Relaxed structures from a DFT study of CH adsorbed on Rh(111) precovered with 15.9 Si per nm²

They can include metastable forms and reference structures, such as a clean host or a free molecule. Learned potentials proposed many of the starting structures, and made any amorphous part.

A slab (CHRh64Si16), relaxed in rev-vdW-DF2 with the first 32 atoms held:
82
Lattice="10.7803 0 0 -5.3901 9.336 0 0 0 25" pbc="T T F"
Rh 0 1.556 6
Rh 2.695 1.556 6
Rh 5.39 1.556 6
Rh 8.085 1.556 6
Rh -1.347 3.89 6
Rh 1.347 3.89 6
Rh 4.043 3.89 6
Rh 6.738 3.89 6
Rh -2.695 6.224 6
Rh 0 6.224 6
Rh 2.695 6.224 6
Rh 5.39 6.224 6
Rh -4.043 8.558 6
Rh -1.348 8.558 6
Rh 1.348 8.558 6
Rh 4.043 8.558 6
Rh 1.347 0.778 8.2
Rh 4.043 0.778 8.2
Rh 6.738 0.778 8.2
Rh 9.433 0.778 8.2
Rh 0 3.112 8.2
Rh 2.695 3.112 8.2
Rh 5.39 3.112 8.2
Rh 8.085 3.112 8.2
Rh -1.347 5.446 8.2
Rh 1.347 5.446 8.2
Rh 4.043 5.446 8.2
Rh 6.738 5.446 8.2
Rh -2.695 7.78 8.2
Rh 0 7.78 8.2
Rh 2.695 7.78 8.2
Rh 5.39 7.78 8.2
Rh 2.689 0.006 10.366
Rh 5.383 0.004 10.371
Rh 10.774 0.004 10.371
Rh 1.344 2.336 10.365
Rh 4.035 2.336 10.366
Rh 6.733 2.337 10.363
Rh 9.427 2.338 10.363
Rh -0.006 4.671 10.363
Rh 2.688 4.672 10.371
Rh 5.383 4.672 10.363
Rh 8.079 4.672 10.371
Rh -1.352 7.004 10.363
Rh 1.346 7.009 10.375
Rh 4.032 7.008 10.379
Rh 6.73 7.006 10.363
Rh 2.688 9.334 10.375
Rh -0.007 1.562 12.637
Rh 2.693 1.557 12.645
Rh 5.392 1.564 12.638
Rh 8.082 1.577 12.624
Rh 1.339 3.892 12.637
Rh 4.047 3.893 12.637
Rh -0.019 6.216 12.624
Rh 5.405 6.215 12.635
Rh -4.043 8.552 12.637
Rh -1.354 8.553 12.638
Rh -1.352 3.893 12.663
Rh 6.739 3.893 12.663
Rh -2.697 6.221 12.663
Rh 2.692 6.219 12.682
Rh 1.34 8.562 12.683
Rh 4.046 8.563 12.682
Si 0.027 0.017 14.556
Si 5.36 0.018 14.56
Si 8.083 0.034 14.557
Si 1.338 2.34 14.579
Si 4.048 2.338 14.578
Si 6.745 2.315 14.598
Si 9.425 2.315 14.598
Si 2.694 4.636 14.556
Si 0.014 4.683 14.598
Si 5.368 4.687 14.603
Si 8.081 4.671 14.609
Si -1.327 7.005 14.599
Si 1.316 6.987 14.557
Si 4.062 6.991 14.568
Si 6.709 7.011 14.603
Si -2.696 9.329 14.577
C 2.684 7.786 15.643
H 2.681 7.787 16.739

A slab (CHRh64Si16), relaxed in rev-vdW-DF2 with the first 32 atoms held:
82
Lattice="10.7803 0 0 -5.3901 9.336 0 0 0 25" pbc="T T F"
Rh 0 1.556 6
Rh 2.695 1.556 6
Rh 5.39 1.556 6
Rh 8.085 1.556 6
Rh -1.347 3.89 6
Rh 1.347 3.89 6
Rh 4.043 3.89 6
Rh 6.738 3.89 6
Rh -2.695 6.224 6
Rh 0 6.224 6
Rh 2.695 6.224 6
Rh 5.39 6.224 6
Rh -4.043 8.558 6
Rh -1.348 8.558 6
Rh 1.348 8.558 6
Rh 4.043 8.558 6
Rh 1.347 0.778 8.2
Rh 4.043 0.778 8.2
Rh 6.738 0.778 8.2
Rh 9.433 0.778 8.2
Rh 0 3.112 8.2
Rh 2.695 3.112 8.2
Rh 5.39 3.112 8.2
Rh 8.085 3.112 8.2
Rh -1.347 5.446 8.2
Rh 1.347 5.446 8.2
Rh 4.043 5.446 8.2
Rh 6.738 5.446 8.2
Rh -2.695 7.78 8.2
Rh 0 7.78 8.2
Rh 2.695 7.78 8.2
Rh 5.39 7.78 8.2
Rh -0.002 0.003 10.377
Rh 2.688 0.002 10.379
Rh 5.381 0 10.364
Rh 8.085 0 10.363
Rh 1.341 2.334 10.355
Rh 4.037 2.337 10.359
Rh 6.733 2.342 10.364
Rh 9.427 2.337 10.363
Rh -0.008 4.672 10.354
Rh 2.692 4.673 10.354
Rh 5.385 4.673 10.378
Rh 8.08 4.674 10.379
Rh -1.355 7.004 10.379
Rh 1.342 7.005 10.363
Rh 4.039 7.002 10.377
Rh 6.734 7.004 10.382
Rh 5.4 1.55 12.628
Rh 8.077 1.551 12.628
Rh 1.35 3.888 12.555
Rh 1.348 8.568 12.628
Rh -0.015 1.562 12.66
Rh 2.71 1.558 12.652
Rh -1.356 3.88 12.652
Rh 4.048 3.876 12.651
Rh 6.736 3.897 12.668
Rh -2.696 6.224 12.685
Rh 0.004 6.236 12.652
Rh 2.683 6.234 12.659
Rh 5.377 6.222 12.679
Rh -4.048 8.569 12.679
Rh -1.354 8.556 12.668
Rh 4.05 8.554 12.657
Si 1.352 2.262 14.489
Si -0.029 4.685 14.469
Si 2.758 4.699 14.486
Si 0.002 0.031 14.629
Si 2.681 0.021 14.627
Si 4.153 2.271 14.57
Si 9.32 2.281 14.58
Si 6.741 2.353 14.586
Si -2.676 4.663 14.625
Si 5.364 4.669 14.627
Si -1.333 6.988 14.625
Si 4.016 6.984 14.629
Si 6.727 7.008 14.598
Si 1.337 7.127 14.58
Si -0.014 9.324 14.586
Si 2.729 9.316 14.577
C 1.361 3.883 15.538
H 1.357 3.89 16.638
